Relaxed structures from a DFT study of C on O's site in a stack of amorphous Al2O3 between Ru(0001) electrodes

They can include metastable forms and reference structures, such as a clean host or a free molecule. Learned potentials proposed many of the starting structures, and made any amorphous part.

A periodic cell (Al56CO83Ru75), relaxed in r2SCAN:
215
Lattice="9.7515 0 0 0.3751 9.7442 0 0.039 -0.5959 27.3026" pbc="T T T"
Ru 3.455 0.419 0.032
Ru 8.691 1.718 0.024
Ru 4.128 2.965 0.034
Ru 9.462 4.272 0.013
Ru 4.878 5.562 0.008
Ru 0.451 6.854 0.038
Ru 3.062 7.566 0.008
Ru 6.074 1.046 0.072
Ru 1.549 2.365 0.055
Ru 2.256 4.996 0.069
Ru 5.642 8.219 0.061
Ru 6.439 5.183 2.036
Ru 4.931 -0.029 2.091
Ru 7.573 0.616 2.085
Ru 0.427 1.26 2.084
Ru 3.062 1.931 2.132
Ru 5.67 2.59 2.1
Ru 8.304 3.218 2.063
Ru 1.155 3.859 2.146
Ru 3.803 4.506 2.113
Ru 9.061 5.821 2.084
Ru 1.933 6.482 2.088
Ru 4.542 7.1 2.086
Ru 7.195 7.769 2.064
Ru 9.813 8.412 2.073
Ru 2.68 9.076 2.054
Ru 3.442 0.416 4.236
Ru 6.074 1.072 4.235
Ru 8.698 1.706 4.22
Ru 4.198 3.008 4.246
Ru 6.815 3.667 4.199
Ru 9.434 4.318 4.237
Ru 2.325 4.954 4.248
Ru 4.951 5.614 4.22
Ru 7.565 6.267 4.234
Ru 0.426 6.914 4.233
Ru 3.073 7.578 4.211
Ru 5.694 8.209 4.211
Ru 8.331 8.856 4.222
Ru 1.205 9.498 4.219
Ru 1.581 2.35 4.262
Ru 7.569 0.632 6.334
Ru 6.457 5.18 6.34
Ru 1.948 6.491 6.348
Ru 4.951 -0.012 6.365
Ru 0.455 1.268 6.388
Ru 3.092 1.937 6.441
Ru 5.729 2.549 6.381
Ru 8.338 3.234 6.357
Ru 1.186 3.877 6.398
Ru 3.831 4.53 6.389
Ru 9.087 5.836 6.364
Ru 4.579 7.117 6.381
Ru 7.192 7.782 6.398
Ru 9.829 8.436 6.394
Ru 2.708 9.086 6.387
Ru 6.813 3.695 8.38
Ru 2.348 4.979 8.426
Ru 4.972 5.655 8.414
Ru 7.6 6.282 8.437
Ru 0.469 6.931 8.443
Ru 3.053 7.536 8.412
Ru 1.257 9.479 8.43
Ru 3.434 0.397 8.472
Ru 8.78 1.764 8.473
Ru 1.597 2.342 8.476
Ru 4.285 3.056 8.479
Ru 9.445 4.35 8.459
Ru 5.659 8.189 8.464
Ru 8.404 8.81 8.52
Ru 6.089 1.05 8.581
C 7.788 0.622 9.73
O 4.768 -0.109 9.955
O 6.011 3.409 10.179
Al 2.627 4.003 10.679
Al 9.467 2.393 10.763
Al 7.628 7.071 10.838
O 1.523 2.507 10.997
O 8.789 4.07 11.104
Al 6.96 4.302 11.334
O 6.395 5.964 11.646
O 6.993 8.537 11.565
Al 5.083 -0.169 11.719
Al 7.691 0.283 11.851
O 3.904 3.606 11.917
O 1.747 4.993 11.969
O 8.918 6.626 12.149
O 9.038 1.504 12.232
Al 9.766 5.081 12.191
O 6.184 1.112 12.322
Al 2.212 1.759 12.429
O 3.8 1.014 12.464
Al 5.182 2.542 12.779
O 4.695 8.373 12.821
O 6.772 3.519 12.897
Al 5.547 6.792 12.989
O 1.493 0.303 13.149
Al 2.985 4.521 13.254
O 8.826 9.106 13.266
O 4.142 5.896 13.513
Al 8.587 7.462 13.716
Al 3.482 9.4 13.697
Al 9.571 0.579 13.84
O 2.236 2.866 13.778
O 9.34 4.368 13.791
Al 7.94 3.285 14.231
O 6.889 7.103 14.222
O 4.735 3.127 14.435
O 2.206 5.169 14.769
O 8.398 1.645 14.864
O 9.873 6.922 14.862
O 3.016 8.135 14.984
Al 0.496 5.149 15.134
O 3.553 0.674 15.181
Al 3.21 2.457 15.243
Al 3.479 6.344 15.218
O 0.362 -0.142 15.478
O 7.179 4.056 15.621
Al 5.399 4.125 15.905
O 5.115 5.927 15.865
Al 6.507 7.273 15.992
Al 1.135 7.894 16.003
Al 7.657 0.688 16.34
O 1.777 2.289 16.413
O 7.811 8.64 16.36
Al 3.721 9.163 16.385
O 3.843 3.526 16.622
O 9.622 4.68 16.615
Al 0.768 0.956 16.794
O 6.179 1.451 16.775
O 2.452 6.739 16.774
O 5.178 8.329 16.878
Al 7.989 4.58 17.186
O 7.401 6.347 17.336
O 1.998 -0.205 17.558
O 8.967 1.219 17.647
O 10.098 7.991 17.63
Al 2.588 3.044 17.821
O 6.087 3.982 17.827
Al 8.417 7.67 18.064
Al 5.594 2.251 18.152
Al 2.913 6.217 18.361
Al 5.563 7.874 18.55
O 3.861 1.94 18.646
O 4.653 6.344 18.645
O 8.546 3.942 18.844
O 2.482 4.6 18.825
Al 1.414 8.67 18.896
O 1.158 2.53 18.99
O 7.151 8.573 18.986
Al 9.121 2.24 19.176
Al 5.561 4.974 19.203
O 6.624 1.663 19.576
O 2.482 7.435 19.553
O 8.998 6.809 19.737
O 4.854 8.933 19.738
Al 1.585 3.833 20.143
O 10.017 9.192 20.096
Al 8.467 5.142 20.24
O 6.707 5.855 20.177
Al 6.108 0 20.251
Al 3.413 1.459 20.283
O 4.985 3.805 20.308
O 2.249 0.164 20.565
Al 3.521 8.237 20.812
Al 6.225 2.836 20.946
O 9.373 1.831 21.022
Al 8.892 8.075 21.044
O 2.651 2.863 21.148
O 7.732 3.809 21.208
O 0.487 4.761 21.157
O 4.856 1.061 21.277
Al 0.693 0.402 21.533
O 7.249 -0.434 21.551
O 4.872 7.308 21.789
Al 6.289 6.228 21.859
O 7.97 6.771 22.267
O 2.58 7.991 22.319
Al 8.408 2.625 22.369
O 9.893 8.817 22.544
O 6.496 2.363 22.628
Al 2.646 2.739 22.888
Al 0.602 4.809 22.947
O 1.631 1.306 23.044
Al 5.038 0.949 23.062
O 5.962 5.067 23.148
Al 7.943 -0.153 23.317
Al 4.129 7.739 23.396
O 4.215 2.449 23.579
O 9.124 3.766 23.571
O 2.159 4.268 23.575
O 3.773 -0.218 23.674
O 8.667 1.397 23.694
O 0.412 6.354 23.729
Al 1.457 7.777 23.662
Al 5.67 3.457 23.904
O 6.288 0.214 23.974
Al 8.469 6.705 23.99
O 5.651 7.441 24.341
O 2.992 6.781 24.417
Al 2.297 0.424 24.455
O 8.296 8.314 24.634
Al 5.947 5.813 24.892
Al 8.583 2.675 25.005
Al 2.907 5.128 25.042
O 1.531 8.964 24.965
O 4.657 4.605 25.127
O 6.839 3.051 25.16
O 7.67 5.718 25.152
Al 6.579 8.726 25.206
O 2.905 1.331 25.829
Ru 1.218 8.875 27.232
Ru 6.823 3.038 27.281
Ru 7.635 5.69 27.29
Ru 8.362 8.296 27.299

A periodic cell (Al56CO83Ru75), relaxed in r2SCAN:
215
Lattice="9.7515 0 0 0.3751 9.7442 0 0.039 -0.5959 27.3026" pbc="T T T"
Ru 3.358 0.433 0.042
Ru 8.593 1.725 0.033
Ru 1.454 2.381 0.048
Ru 4.028 2.981 0.038
Ru 9.369 4.287 0.024
Ru 4.793 5.575 0.007
Ru 0.354 6.864 0.044
Ru 2.969 7.583 0.015
Ru 8.236 8.904 0.01
Ru 5.98 1.056 0.069
Ru 2.165 5.019 0.064
Ru 5.544 8.235 0.055
Ru 6.339 5.192 2.038
Ru 4.83 -0.018 2.087
Ru 7.472 0.631 2.096
Ru 0.326 1.273 2.082
Ru 2.958 1.945 2.133
Ru 5.571 2.607 2.095
Ru 8.2 3.233 2.064
Ru 1.054 3.874 2.145
Ru 3.701 4.526 2.11
Ru 8.962 5.838 2.092
Ru 1.829 6.497 2.096
Ru 4.443 7.119 2.083
Ru 7.09 7.786 2.065
Ru 9.715 8.433 2.084
Ru 2.573 9.092 2.066
Ru 3.325 0.428 4.234
Ru 5.959 1.092 4.23
Ru 8.592 1.729 4.247
Ru 4.089 3.027 4.242
Ru 6.706 3.681 4.209
Ru 9.325 4.334 4.237
Ru 2.207 4.976 4.246
Ru 4.84 5.632 4.22
Ru 7.457 6.279 4.234
Ru 0.318 6.93 4.234
Ru 2.956 7.602 4.217
Ru 5.585 8.222 4.225
Ru 8.223 8.872 4.247
Ru 1.467 2.372 4.258
Ru 1.083 9.521 4.265
Ru 6.33 5.191 6.345
Ru 4.833 0.001 6.354
Ru 7.443 0.647 6.384
Ru 0.344 1.292 6.411
Ru 2.964 1.942 6.416
Ru 5.615 2.591 6.359
Ru 8.214 3.274 6.352
Ru 1.068 3.89 6.408
Ru 3.711 4.557 6.376
Ru 8.966 5.853 6.391
Ru 1.824 6.52 6.352
Ru 4.451 7.137 6.383
Ru 7.071 7.775 6.357
Ru 9.71 8.451 6.426
Ru 2.58 9.103 6.381
Ru 4.118 3.061 8.421
Ru 6.695 3.68 8.396
Ru 2.232 5.014 8.44
Ru 4.826 5.681 8.419
Ru 7.481 6.296 8.432
Ru 2.932 7.548 8.418
Ru 5.561 8.229 8.449
Ru 3.341 0.417 8.455
Ru 5.879 1.059 8.451
Ru 8.64 1.72 8.484
Ru 1.506 2.384 8.477
Ru 9.34 4.363 8.474
Ru 0.339 6.892 8.456
Ru 8.285 8.935 8.539
Ru 0.641 -0.184 8.582
O 4.764 -0.084 9.956
C 8.864 0.317 9.967
O 6.198 3.345 10.251
Al 2.701 3.968 10.665
Al 9.548 2.294 10.822
Al 7.78 7.066 10.829
O 1.609 2.451 10.98
O 8.92 4.042 11.08
Al 7.111 4.296 11.363
O 7.18 8.578 11.476
O 6.545 5.97 11.648
Al 5.253 -0.165 11.68
Al 7.936 0.259 11.865
O 3.998 3.569 11.882
O 1.862 4.963 11.96
O 9.057 6.609 12.143
O 6.377 1.127 12.201
Al 9.887 5.047 12.189
O 9.144 1.634 12.432
Al 2.355 1.737 12.416
O 3.97 1.016 12.48
Al 5.32 2.525 12.735
O 4.877 8.374 12.796
O 6.89 3.523 12.922
Al 5.673 6.771 12.991
O 1.642 0.283 13.147
Al 3.112 4.489 13.242
O 8.996 9.09 13.285
O 4.257 5.88 13.482
Al 8.726 7.442 13.716
Al 3.644 9.386 13.687
O 2.345 2.845 13.764
O 9.459 4.356 13.796
Al 9.724 0.577 13.89
Al 8.086 3.222 14.222
O 7.021 7.101 14.217
O 4.837 3.12 14.402
O 2.33 5.147 14.758
O 8.519 1.605 14.943
O 9.988 6.901 14.878
O 3.194 8.116 14.957
Al 0.619 5.127 15.137
O 3.675 0.665 15.185
Al 3.32 2.438 15.228
Al 3.596 6.335 15.193
O 0.513 -0.173 15.495
O 7.301 4.01 15.618
O 5.232 5.905 15.838
Al 5.514 4.101 15.878
Al 6.619 7.259 15.991
Al 1.212 7.869 16.043
Al 7.747 0.671 16.375
O 1.87 2.279 16.399
O 7.923 8.622 16.383
Al 3.826 9.143 16.376
O 3.954 3.497 16.61
O 9.741 4.67 16.623
Al 0.873 0.941 16.81
O 6.258 1.421 16.785
O 2.544 6.74 16.752
O 5.287 8.309 16.875
Al 8.098 4.563 17.174
O 7.505 6.327 17.335
O 2.107 -0.219 17.567
O 9.067 1.186 17.673
O 0.443 7.982 17.668
Al 2.671 3.044 17.802
O 6.171 3.964 17.824
Al 5.649 2.24 18.137
Al 8.502 7.662 18.079
Al 2.974 6.219 18.349
Al 5.643 7.849 18.548
O 3.92 1.936 18.644
O 4.714 6.329 18.616
O 8.628 3.924 18.842
O 2.542 4.598 18.803
Al 1.509 8.697 18.933
O 1.24 2.519 18.986
O 7.222 8.56 18.999
Al 9.209 2.227 19.178
Al 5.617 4.96 19.18
O 6.638 1.652 19.585
O 2.543 7.412 19.562
O 4.911 8.896 19.736
O 9.047 6.79 19.751
Al 1.643 3.841 20.127
O 10.054 9.168 20.108
Al 8.513 5.127 20.232
O 6.748 5.852 20.167
Al 6.139 -0.008 20.251
Al 3.434 1.455 20.268
O 5.019 3.821 20.307
O 2.269 0.144 20.505
Al 3.574 8.222 20.813
Al 6.256 2.84 20.933
O 9.413 1.818 21.019
Al 8.912 8.065 21.043
O 2.689 2.859 21.144
O 7.765 3.801 21.199
O 0.527 4.743 21.152
O 4.853 1.025 21.281
Al 0.725 0.375 21.53
O 7.276 -0.437 21.553
Al 6.309 6.209 21.848
O 4.894 7.298 21.813
O 7.975 6.768 22.275
O 2.6 8.029 22.314
Al 8.431 2.609 22.359
O 6.505 2.361 22.615
O 9.905 8.803 22.551
Al 2.656 2.726 22.882
Al 0.608 4.798 22.943
O 1.648 1.283 23.018
Al 5.038 0.939 23.059
O 5.968 5.064 23.149
Al 7.956 -0.163 23.316
Al 4.134 7.741 23.411
O 4.22 2.439 23.578
O 9.123 3.761 23.566
O 2.157 4.247 23.579
Al 1.46 7.772 23.649
O 3.781 -0.219 23.709
O 8.674 1.392 23.697
O 0.414 6.344 23.723
Al 5.669 3.449 23.889
O 6.296 0.207 23.96
Al 8.472 6.698 23.996
O 2.977 6.771 24.393
O 5.63 7.439 24.394
Al 2.284 0.413 24.453
O 8.292 8.308 24.638
Al 5.941 5.796 24.89
Al 8.569 2.678 25
Al 2.894 5.126 25.041
O 1.518 8.953 24.961
O 4.639 4.604 25.12
O 6.824 3.052 25.158
O 7.663 5.718 25.161
Al 6.58 8.739 25.207
O 2.825 1.357 25.827
Ru 1.125 8.891 27.241
Ru 6.739 3.049 27.282
Ru 7.549 5.703 27.298

A periodic cell (Al56CO83Ru75), relaxed in r2SCAN:
215
Lattice="9.7515 0 0 0.3751 9.7442 0 0.039 -0.5959 27.3026" pbc="T T T"
Ru 3.374 0.39 0.033
Ru 8.61 1.685 0.018
Ru 1.471 2.342 0.044
Ru 4.05 2.941 0.031
Ru 9.391 4.249 0.01
Ru 4.811 5.54 -0.001
Ru 0.374 6.825 0.038
Ru 2.991 7.541 0.012
Ru 5.571 8.191 0.049
Ru 6 1.018 0.064
Ru 2.185 4.981 0.057
Ru 8.222 3.193 2.044
Ru 6.359 5.145 2.029
Ru 7.488 0.591 2.085
Ru 0.351 1.233 2.073
Ru 2.976 1.9 2.127
Ru 5.598 2.564 2.081
Ru 1.079 3.833 2.14
Ru 3.723 4.483 2.103
Ru 8.985 5.789 2.087
Ru 1.85 6.451 2.089
Ru 4.47 7.074 2.077
Ru 7.11 7.745 2.059
Ru 9.739 8.39 2.063
Ru 2.598 9.054 2.063
Ru 5.226 9.687 2.079
Ru 3.351 0.381 4.231
Ru 5.986 1.046 4.227
Ru 8.61 1.687 4.205
Ru 4.113 2.982 4.23
Ru 6.732 3.635 4.214
Ru 9.348 4.284 4.238
Ru 2.233 4.928 4.244
Ru 4.874 5.583 4.215
Ru 7.476 6.227 4.201
Ru 0.343 6.884 4.226
Ru 2.989 7.545 4.191
Ru 5.608 8.179 4.212
Ru 8.251 8.827 4.207
Ru 1.111 9.476 4.248
Ru 1.483 2.318 4.26
Ru 4.864 -0.046 6.33
Ru 6.362 5.133 6.341
Ru 1.845 6.466 6.343
Ru 9.733 8.398 6.338
Ru 7.48 0.604 6.355
Ru 0.351 1.236 6.418
Ru 2.99 1.895 6.414
Ru 5.632 2.536 6.366
Ru 8.239 3.199 6.377
Ru 1.093 3.849 6.392
Ru 3.738 4.5 6.368
Ru 8.986 5.801 6.39
Ru 4.492 7.087 6.373
Ru 7.108 7.727 6.378
Ru 2.6 9.052 6.401
Ru 5.986 1.024 8.45
Ru 8.609 1.715 8.447
Ru 4.122 3.011 8.417
Ru 6.717 3.612 8.437
Ru 2.266 4.964 8.433
Ru 4.861 5.63 8.411
Ru 7.465 6.214 8.438
Ru 3.012 7.468 8.396
Ru 5.607 8.172 8.445
Ru 3.351 0.368 8.46
Ru 1.509 2.297 8.472
Ru 9.355 4.308 8.47
Ru 0.39 6.777 8.505
Ru 8.221 8.839 8.467
Ru 1.193 9.53 8.529
C 9.771 8.367 9.545
O 4.811 -0.072 9.906
O 6.25 3.358 10.353
Al 9.516 2.418 10.726
Al 2.694 4.013 10.678
Al 7.877 7.228 10.799
O 1.56 2.545 11.023
O 8.961 4.141 11.115
Al 7.169 4.45 11.316
O 7.223 8.772 11.413
O 6.598 6.12 11.638
Al 5.148 -0.092 11.659
O 4.013 3.639 11.886
O 1.892 5.04 11.985
Al 7.713 0.357 12.184
O 9.073 1.482 12.194
Al 9.923 5.153 12.205
O 9.08 6.715 12.195
O 3.765 0.904 12.324
O 6.194 1.201 12.403
Al 2.253 1.737 12.412
Al 5.383 2.768 12.713
O 4.916 8.404 12.817
O 6.952 3.672 12.918
Al 5.682 6.804 13.005
O 1.542 0.31 13.206
Al 3.12 4.524 13.256
O 4.259 5.928 13.496
O 8.843 9.153 13.484
Al 3.605 9.409 13.646
O 2.347 2.867 13.744
O 9.484 4.437 13.812
Al 8.713 7.456 13.795
Al 9.69 0.595 13.941
Al 8.085 3.379 14.269
O 7.012 7.1 14.254
O 4.825 3.231 14.384
O 2.348 5.162 14.785
O 8.521 1.716 14.874
O 10.004 6.946 14.923
O 3.162 8.164 14.956
O 3.68 0.706 15.136
Al 3.321 2.475 15.206
Al 0.644 5.176 15.174
Al 3.584 6.386 15.202
O 0.448 -0.118 15.549
O 7.276 4.099 15.649
Al 5.494 4.166 15.91
O 5.206 5.959 15.871
Al 6.605 7.306 16.016
Al 1.211 7.93 16.091
Al 7.75 0.716 16.36
O 1.873 2.31 16.386
O 7.906 8.669 16.392
Al 3.825 9.204 16.352
O 3.961 3.502 16.613
O 9.723 4.688 16.63
Al 0.868 0.996 16.847
O 6.267 1.485 16.761
O 2.525 6.772 16.759
O 5.269 8.359 16.879
Al 8.086 4.617 17.209
O 7.495 6.375 17.354
O 2.101 -0.191 17.554
O 9.04 1.245 17.663
O 0.433 8.031 17.705
Al 2.671 3.063 17.799
O 6.153 4.003 17.841
Al 5.641 2.269 18.132
Al 8.495 7.702 18.113
Al 2.953 6.243 18.353
O 3.911 1.947 18.637
O 4.695 6.359 18.623
Al 5.617 7.882 18.552
O 2.531 4.613 18.797
O 8.616 3.961 18.856
O 1.22 2.532 18.964
O 7.195 8.59 19.007
Al 1.512 8.748 18.972
Al 9.183 2.26 19.188
Al 5.591 4.989 19.201
O 6.617 1.675 19.586
O 2.519 7.425 19.569
O 4.882 8.925 19.736
O 9.026 6.814 19.762
Al 1.628 3.849 20.121
O 10.017 9.191 20.119
O 6.731 5.869 20.18
Al 6.119 0.014 20.264
Al 3.419 1.449 20.257
O 4.993 3.838 20.315
Al 8.496 5.153 20.256
O 2.227 0.15 20.461
Al 3.559 8.224 20.812
Al 6.238 2.865 20.938
O 9.403 1.84 21.017
O 2.667 2.853 21.13
O 0.516 4.755 21.147
Al 8.891 8.08 21.062
O 7.749 3.813 21.203
O 4.827 1.03 21.284
Al 0.701 0.387 21.54
O 7.251 -0.425 21.566
O 4.867 7.295 21.792
Al 6.292 6.221 21.863
O 7.966 6.773 22.276
O 2.582 8.061 22.307
Al 8.411 2.616 22.363
O 6.492 2.358 22.61
O 9.885 8.809 22.558
Al 2.648 2.725 22.872
Al 0.601 4.798 22.941
O 1.645 1.276 23.008
Al 5.036 0.942 23.063
O 5.956 5.058 23.142
Al 7.942 -0.157 23.335
Al 4.125 7.742 23.398
O 4.209 2.439 23.574
O 9.115 3.765 23.561
O 2.15 4.244 23.567
Al 1.454 7.77 23.646
O 3.781 -0.223 23.702
O 8.67 1.397 23.693
O 0.406 6.347 23.715
Al 5.656 3.452 23.894
O 6.288 0.214 23.977
Al 8.464 6.697 23.999
O 5.64 7.43 24.339
Al 2.284 0.407 24.448
O 2.971 6.76 24.362
O 8.281 8.304 24.648
Al 5.932 5.802 24.898
Al 8.568 2.684 25.003
Al 2.889 5.122 25.036
O 1.517 8.948 24.956
O 6.819 3.039 25.149
O 4.635 4.597 25.113
O 7.657 5.702 25.148
Al 6.555 8.723 25.206
O 2.845 1.329 25.827
Ru 1.153 8.857 27.239
Ru 6.755 3.012 27.27
Ru 7.565 5.661 27.288
Ru 8.295 8.266 27.296

A periodic cell (Al56CO83Ru75), relaxed in r2SCAN:
215
Lattice="9.7515 0 0 0.3751 9.7442 0 0.039 -0.5959 27.3026" pbc="T T T"
Ru 3.283 0.377 0.018
Ru 5.892 1.003 0.048
Ru 8.512 1.665 0.004
Ru 1.38 2.333 0.03
Ru 3.954 2.926 0.007
Ru 9.297 4.235 0.005
Ru 2.085 4.966 0.026
Ru 0.273 6.81 0.014
Ru 5.464 8.176 0.023
Ru 0.243 1.212 2.04
Ru 8.111 3.173 2.034
Ru 6.255 5.131 2.012
Ru 6.999 7.718 2.034
Ru 2.49 9.025 2.04
Ru 7.384 0.576 2.067
Ru 2.877 1.89 2.106
Ru 5.488 2.55 2.068
Ru 0.974 3.817 2.121
Ru 3.618 4.464 2.082
Ru 8.877 5.779 2.064
Ru 1.747 6.436 2.064
Ru 4.361 7.057 2.059
Ru 9.638 8.365 2.05
Ru 5.125 9.665 2.056
Ru 3.238 0.357 4.183
Ru 5.872 1.024 4.206
Ru 8.5 1.659 4.192
Ru 1.369 2.3 4.22
Ru 3.997 2.96 4.219
Ru 6.614 3.613 4.196
Ru 9.228 4.263 4.192
Ru 2.12 4.906 4.219
Ru 4.757 5.559 4.198
Ru 7.362 6.207 4.205
Ru 9.98 6.861 4.207
Ru 2.866 7.525 4.198
Ru 5.493 8.152 4.194
Ru 8.127 8.801 4.166
Ru 0.992 9.449 4.214
Ru 4.731 -0.079 6.303
Ru 7.36 0.577 6.338
Ru 0.228 1.217 6.319
Ru 5.51 2.521 6.342
Ru 6.237 5.115 6.343
Ru 1.724 6.435 6.328
Ru 2.859 1.864 6.377
Ru 8.109 3.191 6.352
Ru 0.971 3.812 6.368
Ru 3.614 4.477 6.354
Ru 8.863 5.772 6.351
Ru 4.365 7.053 6.353
Ru 6.972 7.702 6.362
Ru 9.612 8.365 6.37
Ru 2.484 9.027 6.364
Ru 3.299 0.332 8.405
Ru 5.84 0.962 8.407
Ru 8.369 1.671 8.411
Ru 1.404 2.327 8.446
Ru 3.971 2.978 8.382
Ru 6.597 3.601 8.438
Ru 9.248 4.318 8.43
Ru 2.14 4.919 8.417
Ru 4.721 5.578 8.407
Ru 7.381 6.199 8.429
Ru 9.962 6.862 8.448
Ru 2.836 7.466 8.403
Ru 5.46 8.157 8.416
Ru 8.109 8.767 8.389
Ru 1.016 9.31 8.457
C 0.123 1.115 9.453
O 4.759 -0.089 9.941
O 6.356 3.337 10.377
Al 2.811 4.077 10.695
Al 7.928 7.199 10.785
Al 9.707 2.454 10.905
O 9.038 4.136 11.124
O 1.693 2.67 11.191
O 7.388 8.82 11.316
Al 7.233 4.429 11.358
Al 5.266 -0.045 11.636
O 6.682 6.124 11.649
O 4.119 3.706 11.932
O 1.99 5.134 11.992
Al 7.847 0.368 12.193
Al 0.263 5.174 12.204
O 9.16 6.728 12.18
O 9.171 1.542 12.328
O 3.961 1.038 12.436
O 6.341 1.205 12.394
Al 2.415 1.823 12.508
Al 5.436 2.726 12.765
O 5.034 8.456 12.787
O 7.021 3.664 12.95
Al 5.767 6.838 13.009
O 1.69 0.371 13.236
Al 3.197 4.601 13.269
O 4.36 5.967 13.518
O 8.977 9.152 13.471
Al 3.38 -0.285 13.689
O 2.466 2.953 13.824
O 9.569 4.445 13.812
Al 8.797 7.463 13.789
Al 9.804 0.614 13.964
Al 8.167 3.371 14.287
O 7.094 7.139 14.253
O 4.959 3.203 14.455
O 2.426 5.246 14.786
O 8.61 1.713 14.924
O 0.307 6.955 14.941
O 3.33 8.194 14.948
O 3.774 0.741 15.197
Al 0.728 5.19 15.175
Al 3.686 6.43 15.22
Al 3.428 2.509 15.264
O 0.556 -0.122 15.56
O 7.382 4.114 15.675
Al 5.589 4.181 15.946
O 5.303 5.977 15.886
Al 6.686 7.328 16.028
Al 1.233 7.931 16.132
Al 7.813 0.735 16.387
O 1.943 2.324 16.408
O 7.981 8.689 16.408
Al 3.895 9.213 16.384
O 4.009 3.573 16.644
O 9.836 4.713 16.651
O 6.329 1.5 16.783
O 2.597 6.832 16.763
Al 0.945 1.004 16.862
O 5.348 8.372 16.901
Al 8.195 4.642 17.215
O 7.58 6.387 17.36
O 2.165 -0.177 17.583
O 9.113 1.246 17.683
O 0.484 8.043 17.741
Al 2.715 3.1 17.816
O 6.207 4.006 17.851
Al 5.683 2.277 18.148
Al 8.548 7.714 18.148
Al 2.988 6.267 18.358
O 3.948 1.966 18.641
O 4.731 6.362 18.617
Al 5.667 7.875 18.568
O 2.556 4.645 18.814
O 8.675 3.969 18.862
O 1.273 2.551 18.984
O 7.238 8.594 19.029
Al 1.564 8.78 19.003
Al 9.243 2.27 19.199
Al 5.621 4.992 19.195
O 6.628 1.676 19.606
O 2.551 7.432 19.582
O 4.914 8.915 19.741
O 9.056 6.811 19.782
Al 1.66 3.877 20.137
O 10.036 9.183 20.135
O 6.753 5.877 20.18
Al 6.132 0.018 20.276
Al 3.426 1.468 20.253
O 5.011 3.851 20.312
Al 8.52 5.154 20.268
O 2.239 0.157 20.44
Al 3.586 8.232 20.817
Al 6.25 2.876 20.94
O 9.423 1.837 21.02
O 2.689 2.866 21.143
Al 8.898 8.079 21.073
O 7.764 3.811 21.199
O 0.527 4.756 21.161
O 4.818 1.016 21.289
Al 0.712 0.373 21.549
O 7.259 -0.425 21.576
O 4.867 7.293 21.801
Al 6.292 6.217 21.863
O 7.959 6.771 22.283
O 2.578 8.089 22.3
Al 8.414 2.602 22.359
O 6.491 2.358 22.604
O 9.88 8.795 22.568
Al 2.641 2.714 22.88
O 1.641 1.262 22.994
Al 0.587 4.786 22.955
Al 5.022 0.933 23.065
O 5.943 5.053 23.135
Al 7.936 -0.17 23.342
Al 4.113 7.739 23.401
O 4.202 2.427 23.575
O 9.096 3.754 23.564
O 2.131 4.225 23.577
Al 1.441 7.756 23.633
O 3.772 -0.229 23.719
O 8.664 1.385 23.692
O 0.389 6.336 23.722
Al 5.642 3.446 23.883
O 6.279 0.206 23.969
Al 8.448 6.687 24.009
O 2.948 6.745 24.331
Al 2.258 0.388 24.441
O 5.616 7.422 24.351
O 8.258 8.293 24.656
Al 5.902 5.79 24.898
O 1.492 8.929 24.946
Al 8.541 2.671 25.001
Al 2.865 5.116 25.031
O 6.79 3.023 25.143
O 4.604 4.587 25.092
O 7.628 5.686 25.142
Al 6.527 8.724 25.203
O 2.764 1.343 25.807
Ru 1.052 8.841 27.219
Ru 6.664 2.994 27.258
Ru 4.762 4.929 27.283
Ru 7.471 5.642 27.274
Ru 2.928 6.93 27.296
Ru 8.2 8.251 27.276
